Relaxed structures from a DFT study of the Mo-terminated A15 Mo3Si(001) / 2.8 O atoms per nm² / Mo2Si-terminated A15 Mo3Si(001) junction

They can include metastable forms and reference structures, such as a clean host or a free molecule. Learned potentials proposed many of the starting structures, and made any amorphous part.

The stack (Mo81O2Si27), relaxed in r2SCAN under constraints:
110
Lattice="6.9069 0 0 -3.4535 10.3604 0 0 0 34" pbc="T T F"
Mo 1.727 1.727 6.5
Mo -1.727 5.18 6.5
Mo 1.727 8.634 6.5
Si 0 0 7.721
Mo 4.317 0.863 7.721
Mo -0.863 2.59 7.721
Si 3.453 3.453 7.721
Mo 0.863 4.317 7.721
Mo 2.59 6.044 7.721
Si 0 6.907 7.721
Mo -2.59 7.77 7.721
Mo -0.863 9.497 7.721
Mo 1.727 1.727 8.942
Mo -1.727 5.18 8.942
Mo 1.727 8.634 8.942
Si 3.453 0 10.163
Mo 6.044 0.863 10.163
Mo 4.317 2.59 10.163
Si 0 3.453 10.163
Mo 2.59 4.317 10.163
Mo 0.863 6.044 10.163
Si 3.453 6.907 10.163
Mo -0.863 7.77 10.163
Mo -2.59 9.497 10.163
Mo 1.729 1.735 11.407
Mo -1.725 5.177 11.418
Mo 1.726 8.629 11.399
Si 0.011 0.002 12.59
Mo 4.316 0.864 12.621
Mo -0.864 2.589 12.619
Si 3.465 3.459 12.62
Mo 0.853 4.308 12.626
Mo 2.573 6.03 12.577
Si -0.014 6.897 12.618
Mo 4.321 7.752 12.626
Mo -0.862 9.507 12.611
Mo 1.749 1.759 13.831
Mo 1.671 8.649 13.815
Mo -1.704 5.163 13.875
Si 3.415 6.705 14.899
Mo 6.053 0.863 15.025
Mo -2.543 9.555 14.958
Si 3.425 0.003 15.076
Mo 4.326 2.57 15.096
Si 0.024 3.425 15.1
Mo 2.602 4.284 15.115
Mo 0.867 6.018 15.096
Mo -0.817 7.755 15.1
O 3.584 7.935 16.06
Mo 1.772 1.712 16.32
Mo 1.586 8.653 16.271
Mo -1.671 5.079 16.358
Si -0.045 0.286 17.361
Mo 4.317 0.789 17.562
Mo 6.041 2.574 17.59
Si 3.496 3.381 17.591
Mo 0.895 4.252 17.591
Mo 2.648 5.887 17.646
Si 0.117 6.834 17.612
Mo -0.848 9.416 17.593
Mo -2.348 7.357 17.784
O 3.828 9.223 18.148
Mo 1.773 1.695 18.829
Mo 1.782 8.567 18.815
Mo -1.629 5.041 18.861
Si 0.065 10.285 20.033
Mo 6.106 0.81 20.105
Mo 4.373 2.509 20.071
Si 0.086 3.373 20.063
Mo 2.661 4.227 20.067
Mo 0.934 5.974 20.08
Si 3.523 6.773 20.124
Mo -0.771 7.693 20.143
Mo -2.511 9.453 20.15
Mo 1.802 1.639 21.283
Mo -1.644 5.082 21.295
Mo 1.8 8.553 21.265
Mo 4.387 0.783 22.513
Mo -0.788 2.512 22.509
Si 3.528 3.371 22.54
Mo 0.938 4.223 22.516
Mo 2.664 5.963 22.524
Si 0.085 6.826 22.55
Mo -2.511 7.693 22.51
Mo -0.767 9.425 22.536
Si -3.376 10.277 22.549
Mo 1.807 1.647 23.748
Mo -1.647 5.101 23.748
Mo 1.807 8.554 23.748
Mo 6.124 0.784 24.969
Mo 4.397 2.511 24.969
Si 0.08 3.374 24.969
Mo 2.67 4.237 24.969
Mo 0.943 5.964 24.969
Si 3.533 6.827 24.969
Mo -0.783 7.691 24.969
Mo -2.51 9.417 24.969
Si 0.08 10.281 24.969
Mo 1.807 1.647 26.19
Mo -1.647 5.101 26.19
Mo 1.807 8.554 26.19
Mo 4.397 0.784 27.411
Mo -0.783 2.511 27.411
Si 3.533 3.374 27.411
Mo 0.943 4.237 27.411
Mo 2.67 5.964 27.411
Si 0.08 6.827 27.411
Mo -2.51 7.691 27.411
Mo -0.783 9.417 27.411
Si -3.373 10.281 27.411

The stack (Mo81O2Si27), relaxed in r2SCAN under constraints:
110
Lattice="6.9069 0 0 -3.4535 10.3604 0 0 0 34" pbc="T T F"
Mo 1.727 1.727 6.5
Mo -1.727 5.18 6.5
Mo 1.727 8.634 6.5
Si 0 0 7.721
Mo 4.317 0.863 7.721
Mo -0.863 2.59 7.721
Si 3.453 3.453 7.721
Mo 0.863 4.317 7.721
Mo 2.59 6.044 7.721
Si 0 6.907 7.721
Mo -2.59 7.77 7.721
Mo -0.863 9.497 7.721
Mo 1.727 1.727 8.942
Mo -1.727 5.18 8.942
Mo 1.727 8.634 8.942
Si 3.453 0 10.163
Mo 6.044 0.863 10.163
Mo 4.317 2.59 10.163
Si 0 3.453 10.163
Mo 2.59 4.317 10.163
Mo 0.863 6.044 10.163
Si 3.453 6.907 10.163
Mo -0.863 7.77 10.163
Mo -2.59 9.497 10.163
Mo 1.723 1.717 11.408
Mo -1.722 5.191 11.419
Mo 1.726 8.63 11.42
Mo 6.023 2.564 12.545
Mo 4.303 0.828 12.584
Si 3.454 3.469 12.589
Mo 0.864 4.328 12.601
Mo 2.605 6.063 12.622
Si 0.014 6.92 12.616
Mo -2.592 7.779 12.643
Mo -0.878 9.499 12.638
Si 3.431 10.356 12.632
Mo 1.741 1.663 13.83
Mo -1.686 5.27 13.867
Mo 1.72 8.638 13.877
Si -0.238 3.413 14.796
Mo 4.233 2.57 14.926
Mo 2.616 4.431 14.962
Si 3.434 0.005 15.131
Mo 6.002 0.869 15.08
Mo 0.867 6.153 15.091
Si 3.444 6.943 15.13
Mo -0.869 7.831 15.113
Mo -2.61 9.517 15.129
O 0.987 3.573 15.922
Mo 1.7 1.649 16.356
Mo -1.747 5.292 16.374
Mo 1.719 8.656 16.365
O 4.404 3.39 16.81
Si 6.894 0.01 17.603
Mo 4.319 0.794 17.639
Mo 2.545 6.079 17.646
Si -0.021 6.945 17.604
Mo 4.295 7.791 17.604
Mo -0.876 9.478 17.62
Mo 6.049 2.527 17.755
Mo 0.772 4.383 17.81
Si 3.206 3.541 17.962
Mo 1.753 1.687 18.862
Mo -1.72 5.288 18.901
Mo 1.714 8.67 18.852
Si 3.457 0.032 20.1
Mo 6.05 0.886 20.11
Mo 4.308 2.624 20.14
Si -0.013 3.479 20.135
Si 3.421 6.953 20.088
Mo -0.886 7.812 20.098
Mo -2.602 9.534 20.092
Mo 2.554 4.388 20.205
Mo 0.837 6.125 20.159
Mo 1.725 1.76 21.313
Mo -1.744 5.231 21.325
Mo 1.715 8.681 21.31
Mo 4.3 7.814 22.544
Mo -0.873 9.54 22.544
Si -0.01 0.04 22.574
Mo 4.306 0.896 22.558
Mo -0.867 2.63 22.557
Si 3.445 3.489 22.596
Mo 0.844 4.363 22.566
Mo 2.586 6.1 22.573
Si -0.014 6.956 22.588
Mo 1.715 1.769 23.787
Mo -1.739 5.223 23.787
Mo 1.715 8.676 23.787
Si 3.442 0.043 25.008
Mo 6.032 0.906 25.008
Mo 4.305 2.633 25.008
Si -0.012 3.496 25.008
Mo 2.578 4.359 25.008
Mo 0.851 6.086 25.008
Si 3.442 6.95 25.008
Mo -0.875 7.813 25.008
Mo -2.602 9.54 25.008
Mo 1.715 1.769 26.229
Mo -1.739 5.223 26.229
Mo 1.715 8.676 26.229
Si -0.012 0.043 27.45
Mo 4.305 0.906 27.45
Mo -0.875 2.633 27.45
Si 3.442 3.496 27.45
Mo 0.851 4.359 27.45
Mo 2.578 6.086 27.45
Si -0.012 6.95 27.45
Mo -2.602 7.813 27.45
Mo -0.875 9.54 27.45

The stack (Mo81O2Si27), relaxed in r2SCAN under constraints:
110
Lattice="6.9069 0 0 -3.4535 10.3604 0 0 0 34" pbc="T T F"
Mo 1.727 1.727 6.5
Mo -1.727 5.18 6.5
Mo 1.727 8.634 6.5
Si 0 0 7.721
Mo 4.317 0.863 7.721
Mo -0.863 2.59 7.721
Si 3.453 3.453 7.721
Mo 0.863 4.317 7.721
Mo 2.59 6.044 7.721
Si 0 6.907 7.721
Mo -2.59 7.77 7.721
Mo -0.863 9.497 7.721
Mo 1.727 1.727 8.942
Mo -1.727 5.18 8.942
Mo 1.727 8.634 8.942
Si 3.453 0 10.163
Mo 6.044 0.863 10.163
Mo 4.317 2.59 10.163
Si 0 3.453 10.163
Mo 2.59 4.317 10.163
Mo 0.863 6.044 10.163
Si 3.453 6.907 10.163
Mo -0.863 7.77 10.163
Mo -2.59 9.497 10.163
Mo 1.728 1.731 11.413
Mo -1.728 5.182 11.422
Mo 1.728 8.625 11.412
Mo 4.311 0.861 12.558
Mo -0.854 2.6 12.59
Si 3.467 3.454 12.624
Mo 0.864 4.321 12.627
Mo 2.592 6.047 12.627
Si -0.003 6.899 12.635
Mo 4.316 7.763 12.629
Mo -0.863 9.492 12.606
Si -3.438 10.354 12.589
Mo 1.728 8.629 13.845
Mo 1.747 1.761 13.852
Mo -1.723 5.179 13.874
Mo 6.042 0.858 14.865
Si 3.43 0.013 14.978
Mo 4.354 2.555 15.038
Mo -2.557 9.455 15.038
Si -0.001 3.483 15.102
Mo 2.582 4.321 15.079
Mo 0.876 6.037 15.106
Si 3.463 6.89 15.111
Mo -0.857 7.778 15.086
Mo 1.73 1.687 16.325
Mo 1.74 8.542 16.28
Mo -1.68 5.225 16.351
O -0.188 0.868 16.803
O 1.238 10.127 17.526
Mo 3.418 3.603 17.573
Mo 0.804 4.349 17.627
Mo 2.59 6.108 17.612
Si 0.031 6.925 17.622
Mo -2.535 7.764 17.603
Si 3.987 1.314 17.721
Mo -0.861 2.622 17.659
Mo -0.774 9.523 17.676
Si -3.153 10.161 17.982
Mo -1.678 5.255 18.906
Mo 1.779 8.633 18.889
Mo 1.775 1.765 18.965
Mo 4.368 2.593 20.141
Si 0.025 3.479 20.108
Mo 2.632 4.353 20.149
Mo 0.922 6.058 20.123
Si 3.501 6.942 20.108
Si 3.493 0.021 20.221
Mo 6.112 0.889 20.235
Mo -0.788 7.782 20.156
Mo -2.501 9.493 20.259
Mo -1.687 5.202 21.338
Mo 1.784 1.768 21.378
Mo 1.789 8.65 21.352
Si 0.05 0.029 22.648
Mo 4.372 0.888 22.616
Mo -0.801 2.626 22.601
Si 3.512 3.48 22.606
Mo 0.909 4.348 22.586
Mo 2.642 6.075 22.589
Si 0.053 6.926 22.607
Mo -2.537 7.776 22.601
Mo -0.806 9.518 22.613
Mo 1.781 1.751 23.828
Mo -1.672 5.204 23.828
Mo 1.781 8.658 23.828
Si 3.508 0.024 25.049
Mo 6.098 0.887 25.049
Mo 4.371 2.614 25.049
Si 0.054 3.477 25.049
Mo 2.645 4.341 25.049
Mo 0.918 6.067 25.049
Si 3.508 6.931 25.049
Mo -0.809 7.794 25.049
Mo -2.536 9.521 25.049
Mo 1.781 1.751 26.27
Mo -1.672 5.204 26.27
Mo 1.781 8.658 26.27
Si 0.054 0.024 27.491
Mo 4.371 0.887 27.491
Mo -0.809 2.614 27.491
Si 3.508 3.477 27.491
Mo 0.918 4.341 27.491
Mo 2.645 6.067 27.491
Si 0.054 6.931 27.491
Mo -2.536 7.794 27.491
Mo -0.809 9.521 27.491

The stack (Mo81O2Si27), relaxed in r2SCAN under constraints:
110
Lattice="6.9069 0 0 -3.4535 10.3604 0 0 0 34" pbc="T T F"
Mo 1.727 1.727 6.5
Mo -1.727 5.18 6.5
Mo 1.727 8.634 6.5
Si 0 0 7.721
Mo 4.317 0.863 7.721
Mo -0.863 2.59 7.721
Si 3.453 3.453 7.721
Mo 0.863 4.317 7.721
Mo 2.59 6.044 7.721
Si 0 6.907 7.721
Mo -2.59 7.77 7.721
Mo -0.863 9.497 7.721
Mo 1.727 1.727 8.942
Mo -1.727 5.18 8.942
Mo 1.727 8.634 8.942
Si 3.453 0 10.163
Mo 6.044 0.863 10.163
Mo 4.317 2.59 10.163
Si 0 3.453 10.163
Mo 2.59 4.317 10.163
Mo 0.863 6.044 10.163
Si 3.453 6.907 10.163
Mo -0.863 7.77 10.163
Mo -2.59 9.497 10.163
Mo 1.724 1.717 11.414
Mo -1.726 5.185 11.403
Mo 1.73 8.643 11.421
Mo 4.322 0.862 12.628
Mo -0.863 2.6 12.576
Si 3.456 3.441 12.596
Mo 0.867 4.31 12.599
Mo 2.588 6.044 12.605
Si -0.007 6.913 12.598
Mo 4.313 7.771 12.607
Mo -0.863 9.498 12.623
Si 3.449 10.358 12.627
Mo 5.174 5.17 13.835
Mo 1.724 1.729 13.858
Mo 1.709 8.61 13.87
Mo 6.066 0.877 15.007
Si -0.027 3.412 15.006
Mo 2.597 4.304 15.012
Mo 0.847 5.994 14.997
Si 3.496 6.921 15.013
Mo -2.546 9.484 15.041
Si 3.42 0.01 15.084
Mo 4.325 2.575 15.061
Mo -0.842 7.76 15.078
Mo 5.169 5.185 16.312
Mo 1.717 8.49 16.336
Mo 1.73 1.759 16.358
O 2.416 10.349 16.872
Mo 0.832 4.31 17.309
Mo 2.598 6.073 17.314
Si 3.49 3.443 17.521
Si -0.078 6.942 17.538
Mo 4.315 7.768 17.626
Mo -0.825 9.504 17.597
Mo 4.237 0.967 17.667
Mo 6.008 2.69 17.663
Si 0.304 0.036 17.865
O 1.712 5.186 18.836
Mo 1.696 1.841 18.899
Mo 5.172 5.188 18.851
Mo 1.692 8.553 18.904
Si 3.431 0.02 20.103
Mo 6.014 0.883 20.14
Mo 4.283 2.607 20.128
Si 3.5 6.956 20.145
Mo -0.873 7.789 20.119
Si -0.073 3.443 20.186
Mo -2.609 9.51 20.166
Mo 2.592 4.307 20.365
Mo 0.823 6.088 20.356
Mo 1.716 1.754 21.362
Mo 5.157 5.198 21.359
Mo 1.698 8.633 21.351
Si 6.883 0.017 22.624
Mo 4.294 0.861 22.591
Mo 6.03 2.6 22.601
Mo 2.577 6.064 22.649
Mo 4.285 7.79 22.596
Mo -0.883 9.527 22.594
Si 3.464 3.439 22.684
Mo 0.837 4.329 22.656
Si -0.051 6.954 22.678
Mo 1.706 1.743 23.844
Mo 5.159 5.196 23.844
Mo 1.706 8.65 23.844
Si 3.432 0.016 25.065
Mo 6.022 0.879 25.065
Mo 4.296 2.606 25.065
Si -0.021 3.469 25.065
Mo 2.569 4.333 25.065
Mo 0.842 6.06 25.065
Si 3.432 6.923 25.065
Mo -0.884 7.786 25.065
Mo -2.611 9.513 25.065
Mo 1.706 1.743 26.286
Mo 5.159 5.196 26.286
Mo 1.706 8.65 26.286
Si 6.886 0.016 27.507
Mo 4.296 0.879 27.507
Mo 6.022 2.606 27.507
Si 3.432 3.469 27.507
Mo 0.842 4.333 27.507
Mo 2.569 6.06 27.507
Si -0.021 6.923 27.507
Mo 4.296 7.786 27.507
Mo -0.884 9.513 27.507

One of the parted halves (Mo47O2Si15), relaxed in r2SCAN with the first 24 atoms held:
64
Lattice="6.9069 0 0 -3.4535 10.3604 0 0 0 34" pbc="T T F"
Mo 1.727 1.727 6.5
Mo -1.727 5.18 6.5
Mo 1.727 8.634 6.5
Si 0 0 7.721
Mo 4.317 0.863 7.721
Mo -0.863 2.59 7.721
Si 3.453 3.453 7.721
Mo 0.863 4.317 7.721
Mo 2.59 6.044 7.721
Si 0 6.907 7.721
Mo -2.59 7.77 7.721
Mo -0.863 9.497 7.721
Mo 1.727 1.727 8.942
Mo -1.727 5.18 8.942
Mo 1.727 8.634 8.942
Si 3.453 0 10.163
Mo 6.044 0.863 10.163
Mo 4.317 2.59 10.163
Si 0 3.453 10.163
Mo 2.59 4.317 10.163
Mo 0.863 6.044 10.163
Si 3.453 6.907 10.163
Mo -0.863 7.77 10.163
Mo -2.59 9.497 10.163
Mo 1.729 1.723 11.431
Mo 5.181 5.174 11.409
Mo 1.728 8.64 11.406
Si 0.017 0.014 12.597
Mo 4.313 0.86 12.612
Mo -0.859 2.588 12.599
Si 3.438 3.436 12.602
Mo 0.865 4.311 12.602
Mo 2.597 6.049 12.607
Si 0.005 6.905 12.594
Mo 4.313 7.764 12.606
Mo -0.859 9.499 12.615
Mo 5.175 5.18 13.802
Mo 1.73 8.644 13.803
Mo 1.733 1.713 13.937
Mo 6.031 0.834 15.032
Mo 4.341 2.609 15.028
Si 0.03 3.422 15.024
Mo 2.605 4.315 15.024
Mo 0.862 6.034 15.041
Mo -0.842 7.772 15.036
Mo -2.597 9.47 15.025
Si 3.426 0.035 15.111
Si 3.446 6.907 15.104
Mo 5.158 5.182 16.274
Mo 1.735 8.625 16.268
Mo 1.746 1.724 16.52
Mo 6.018 2.605 17.335
Mo 4.445 0.866 17.446
Mo 0.841 4.333 17.354
Mo -0.839 9.419 17.436
Si 0.058 0.022 17.458
Si 3.417 3.462 17.511
Mo 2.517 6.004 17.468
Si -0.025 6.868 17.539
Mo -2.564 7.832 17.465
Mo -1.656 5.083 18.544
Mo 1.756 8.628 18.611
O 0.386 10.016 19.013
O 3.134 7.217 19.051

One of the parted halves (Mo34Si12), relaxed in r2SCAN with the first 24 atoms held:
46
Lattice="6.9069 0 0 -3.4535 10.3604 0 0 0 34" pbc="T T F"
Mo 1.652 1.771 23.832
Mo 5.106 5.225 23.832
Mo 1.652 8.678 23.832
Si 3.379 0.045 25.053
Mo 5.969 0.908 25.053
Mo 4.242 2.635 25.053
Si -0.074 3.498 25.053
Mo 2.516 4.362 25.053
Mo 0.789 6.088 25.053
Si 3.379 6.952 25.053
Mo -0.938 7.815 25.053
Mo -2.664 9.542 25.053
Mo 1.652 1.771 26.274
Mo 5.106 5.225 26.274
Mo 1.652 8.678 26.274
Si 6.833 0.045 27.495
Mo 4.242 0.908 27.495
Mo 5.969 2.635 27.495
Si 3.379 3.498 27.495
Mo 0.789 4.362 27.495
Mo 2.516 6.088 27.495
Si -0.074 6.952 27.495
Mo 4.242 7.815 27.495
Mo -0.938 9.542 27.495
Mo 1.648 1.772 19.145
Si 3.423 0.016 20.127
Si -0.126 3.528 20.128
Si 3.376 6.952 20.218
Mo 6 0.948 20.316
Mo 4.205 2.596 20.316
Mo 2.473 4.352 20.333
Mo -2.629 9.552 20.333
Mo 0.808 6.109 20.374
Mo -0.964 7.796 20.374
Mo 5.084 5.216 21.195
Mo 1.668 8.689 21.195
Mo 1.65 1.772 21.394
Mo 4.216 0.916 22.62
Mo 5.992 2.627 22.62
Mo 0.787 4.336 22.63
Mo 2.514 6.103 22.648
Mo 4.241 7.801 22.648
Mo -0.939 9.567 22.629
Si 6.794 0.009 22.652
Si 3.415 3.535 22.652
Si -0.076 6.952 22.671

One of the parted halves (Mo46OSi15), relaxed in r2SCAN with the first 24 atoms held:
62
Lattice="6.9069 0 0 -3.4535 10.3604 0 0 0 34" pbc="T T F"
Mo 1.727 1.727 6.5
Mo -1.727 5.18 6.5
Mo 1.727 8.634 6.5
Si 0 0 7.721
Mo 4.317 0.863 7.721
Mo -0.863 2.59 7.721
Si 3.453 3.453 7.721
Mo 0.863 4.317 7.721
Mo 2.59 6.044 7.721
Si 0 6.907 7.721
Mo -2.59 7.77 7.721
Mo -0.863 9.497 7.721
Mo 1.727 1.727 8.942
Mo -1.727 5.18 8.942
Mo 1.727 8.634 8.942
Si 3.453 0 10.163
Mo 6.044 0.863 10.163
Mo 4.317 2.59 10.163
Si 0 3.453 10.163
Mo 2.59 4.317 10.163
Mo 0.863 6.044 10.163
Si 3.453 6.907 10.163
Mo -0.863 7.77 10.163
Mo -2.59 9.497 10.163
Mo 1.729 1.726 11.406
Mo -1.727 5.187 11.423
Mo 1.72 8.627 11.425
Mo 4.312 0.856 12.604
Mo -0.863 2.593 12.597
Si 3.468 3.47 12.594
Mo 0.858 4.313 12.59
Mo 2.586 6.05 12.595
Si -0.002 6.904 12.606
Mo 4.311 7.769 12.599
Mo -0.861 9.497 12.605
Si 3.437 10.343 12.59
Mo 1.724 1.725 13.796
Mo 5.169 5.186 13.918
Mo 1.725 8.63 13.927
Mo 6.059 0.887 15.009
Mo 4.283 2.578 15.019
Si -0.035 3.488 15.028
Mo 2.565 4.294 15.007
Mo 0.857 6.056 15.008
Si 3.451 6.9 15.018
Mo -0.874 7.768 15.001
Mo -2.588 9.525 15.019
Si 0.035 10.322 15.088
Mo 1.726 1.725 16.259
Mo 5.174 5.17 16.509
Mo 1.711 8.649 16.484
Mo -0.837 2.569 17.34
Mo 0.912 4.319 17.35
Mo 2.548 6.043 17.301
Mo 4.313 7.76 17.302
Mo 4.321 0.965 17.412
Si -0.021 6.91 17.418
Mo -0.973 9.471 17.41
Si 6.845 0.01 17.471
Si 3.464 3.501 17.48
Mo 1.771 1.701 18.54
O 3.153 0.28 18.944

One of the parted halves (Mo47OSi15), relaxed in r2SCAN with the first 24 atoms held:
63
Lattice="6.9069 0 0 -3.4535 10.3604 0 0 0 34" pbc="T T F"
Mo 1.727 1.727 6.5
Mo -1.727 5.18 6.5
Mo 1.727 8.634 6.5
Si 0 0 7.721
Mo 4.317 0.863 7.721
Mo -0.863 2.59 7.721
Si 3.453 3.453 7.721
Mo 0.863 4.317 7.721
Mo 2.59 6.044 7.721
Si 0 6.907 7.721
Mo -2.59 7.77 7.721
Mo -0.863 9.497 7.721
Mo 1.727 1.727 8.942
Mo -1.727 5.18 8.942
Mo 1.727 8.634 8.942
Si 3.453 0 10.163
Mo 6.044 0.863 10.163
Mo 4.317 2.59 10.163
Si 0 3.453 10.163
Mo 2.59 4.317 10.163
Mo 0.863 6.044 10.163
Si 3.453 6.907 10.163
Mo -0.863 7.77 10.163
Mo -2.59 9.497 10.163
Mo 1.731 1.725 11.429
Mo 5.181 5.176 11.403
Mo 1.728 8.64 11.408
Si 0.019 0.017 12.602
Mo 4.314 0.864 12.613
Mo -0.858 2.59 12.601
Si 3.437 3.442 12.606
Mo 0.867 4.312 12.607
Mo 2.598 6.048 12.598
Si 0.007 6.906 12.599
Mo -2.59 7.77 12.6
Mo -0.858 9.501 12.619
Mo -1.719 5.175 13.794
Mo 1.731 8.647 13.801
Mo 1.735 1.72 13.934
Mo 6.036 0.835 15.034
Mo 4.339 2.613 15.019
Si 0.043 3.421 15.035
Mo 2.616 4.324 15.038
Mo 0.865 6.042 15.044
Si 3.455 6.91 15.041
Mo -0.838 7.77 15.043
Mo -2.595 9.479 15.029
Si 3.416 0.049 15.112
Mo -1.723 5.175 16.252
Mo 1.735 8.635 16.266
Mo 1.733 1.736 16.515
Mo 6.027 2.614 17.328
Mo 4.43 0.884 17.426
Mo 0.862 4.359 17.374
Mo 2.595 6.026 17.416
Mo 4.307 7.768 17.408
Mo -0.856 9.39 17.443
Si 3.44 3.441 17.521
Si -3.384 10.357 17.489
Si 0.025 6.86 17.59
Mo 5.109 5.235 18.533
Mo 1.719 8.666 18.559
O 0.328 10.074 18.975

One of the parted halves (Mo34OSi12), relaxed in r2SCAN with the first 24 atoms held:
47
Lattice="6.9069 0 0 -3.4535 10.3604 0 0 0 34" pbc="T T F"
Mo 1.652 1.771 23.832
Mo 5.106 5.225 23.832
Mo 1.652 8.678 23.832
Si 3.379 0.045 25.053
Mo 5.969 0.908 25.053
Mo 4.242 2.635 25.053
Si -0.074 3.498 25.053
Mo 2.516 4.362 25.053
Mo 0.789 6.088 25.053
Si 3.379 6.952 25.053
Mo -0.938 7.815 25.053
Mo -2.664 9.542 25.053
Mo 1.652 1.771 26.274
Mo 5.106 5.225 26.274
Mo 1.652 8.678 26.274
Si 6.833 0.045 27.495
Mo 4.242 0.908 27.495
Mo 5.969 2.635 27.495
Si 3.379 3.498 27.495
Mo 0.789 4.362 27.495
Mo 2.516 6.088 27.495
Si -0.074 6.952 27.495
Mo 4.242 7.815 27.495
Mo -0.938 9.542 27.495
Mo 1.671 1.762 19.137
O -0.909 6.113 19.374
Si 3.386 0.022 20.152
Si -0.087 3.395 20.17
Mo 5.964 0.913 20.329
Mo 4.223 2.592 20.313
Mo 2.504 4.34 20.325
Mo 0.842 6.068 20.334
Si 3.284 6.965 20.279
Mo -0.98 7.865 20.338
Mo -2.667 9.556 20.324
Mo 5.107 5.213 21.031
Mo 1.618 8.685 21.219
Mo 1.656 1.755 21.399
Mo 4.218 0.916 22.629
Mo 5.985 2.639 22.629
Mo 0.791 4.349 22.629
Mo 4.259 7.803 22.644
Si 6.787 0.009 22.659
Si 3.412 3.521 22.656
Mo 2.545 6.083 22.666
Si -0.071 6.95 22.651
Mo -0.945 9.581 22.652

One of the parted halves (Mo46Si15), relaxed in r2SCAN with the first 24 atoms held:
61
Lattice="6.9069 0 0 -3.4535 10.3604 0 0 0 34" pbc="T T F"
Mo 1.727 1.727 6.5
Mo -1.727 5.18 6.5
Mo 1.727 8.634 6.5
Si 0 0 7.721
Mo 4.317 0.863 7.721
Mo -0.863 2.59 7.721
Si 3.453 3.453 7.721
Mo 0.863 4.317 7.721
Mo 2.59 6.044 7.721
Si 0 6.907 7.721
Mo -2.59 7.77 7.721
Mo -0.863 9.497 7.721
Mo 1.727 1.727 8.942
Mo -1.727 5.18 8.942
Mo 1.727 8.634 8.942
Si 3.453 0 10.163
Mo 6.044 0.863 10.163
Mo 4.317 2.59 10.163
Si 0 3.453 10.163
Mo 2.59 4.317 10.163
Mo 0.863 6.044 10.163
Si 3.453 6.907 10.163
Mo -0.863 7.77 10.163
Mo -2.59 9.497 10.163
Mo 1.727 1.727 11.403
Mo -1.726 5.185 11.423
Mo 1.725 8.628 11.423
Mo 4.315 0.858 12.598
Mo -0.862 2.596 12.598
Si 3.469 3.469 12.598
Mo 0.86 4.316 12.595
Mo 2.591 6.046 12.601
Si -0.001 6.907 12.612
Mo 4.315 7.768 12.601
Mo -0.862 9.497 12.595
Si 3.437 10.345 12.598
Mo 1.726 1.727 13.79
Mo 5.17 5.192 13.917
Mo 1.734 8.622 13.917
Mo 6.071 0.88 15.026
Mo 4.288 2.574 15.026
Si -0.037 3.49 15.025
Mo 2.58 4.288 15.02
Mo 0.864 6.054 15.018
Si 3.452 6.907 15.023
Mo -0.866 7.759 15.018
Mo -2.582 9.526 15.02
Si 0.035 10.324 15.025
Mo 1.725 1.727 16.246
Mo -1.715 5.162 16.496
Mo 1.711 8.652 16.497
Mo 4.283 0.914 17.342
Mo -0.832 2.54 17.342
Mo 0.914 4.301 17.333
Mo 2.561 6.055 17.299
Mo -2.564 7.759 17.299
Mo -0.917 9.513 17.332
Si -0.002 6.906 17.445
Si 3.496 3.475 17.524
Si 3.409 10.338 17.524
Mo 1.723 1.729 18.505

One of the parted halves (Mo35O2Si12), relaxed in r2SCAN with the first 24 atoms held:
49
Lattice="6.9069 0 0 -3.4535 10.3604 0 0 0 34" pbc="T T F"
Mo 1.652 1.771 23.832
Mo 5.106 5.225 23.832
Mo 1.652 8.678 23.832
Si 3.379 0.045 25.053
Mo 5.969 0.908 25.053
Mo 4.242 2.635 25.053
Si -0.074 3.498 25.053
Mo 2.516 4.362 25.053
Mo 0.789 6.088 25.053
Si 3.379 6.952 25.053
Mo -0.938 7.815 25.053
Mo -2.664 9.542 25.053
Mo 1.652 1.771 26.274
Mo 5.106 5.225 26.274
Mo 1.652 8.678 26.274
Si 6.833 0.045 27.495
Mo 4.242 0.908 27.495
Mo 5.969 2.635 27.495
Si 3.379 3.498 27.495
Mo 0.789 4.362 27.495
Mo 2.516 6.088 27.495
Si -0.074 6.952 27.495
Mo 4.242 7.815 27.495
Mo -0.938 9.542 27.495
O 3.685 3.756 18.664
O 3.076 10.144 18.664
Mo 5.046 5.176 19.091
Mo 1.715 8.725 19.091
Si 3.38 6.95 20.101
Si 3.324 0.041 20.187
Si -0.017 3.5 20.187
Mo 2.504 4.444 20.218
Mo 0.763 6.087 20.234
Mo -0.91 7.814 20.233
Mo -2.651 9.458 20.218
Mo 5.909 0.924 20.264
Mo 4.305 2.618 20.264
Mo 1.653 1.77 21.201
Mo 5.103 5.21 21.377
Mo 1.656 8.692 21.377
Si -0.029 0.091 22.599
Mo 4.254 0.887 22.638
Mo 5.959 2.655 22.638
Si 3.335 3.451 22.599
Mo 0.78 4.373 22.633
Mo 2.529 6.082 22.598
Si -0.074 6.951 22.624
Mo 4.23 7.82 22.598
Mo -0.928 9.529 22.633
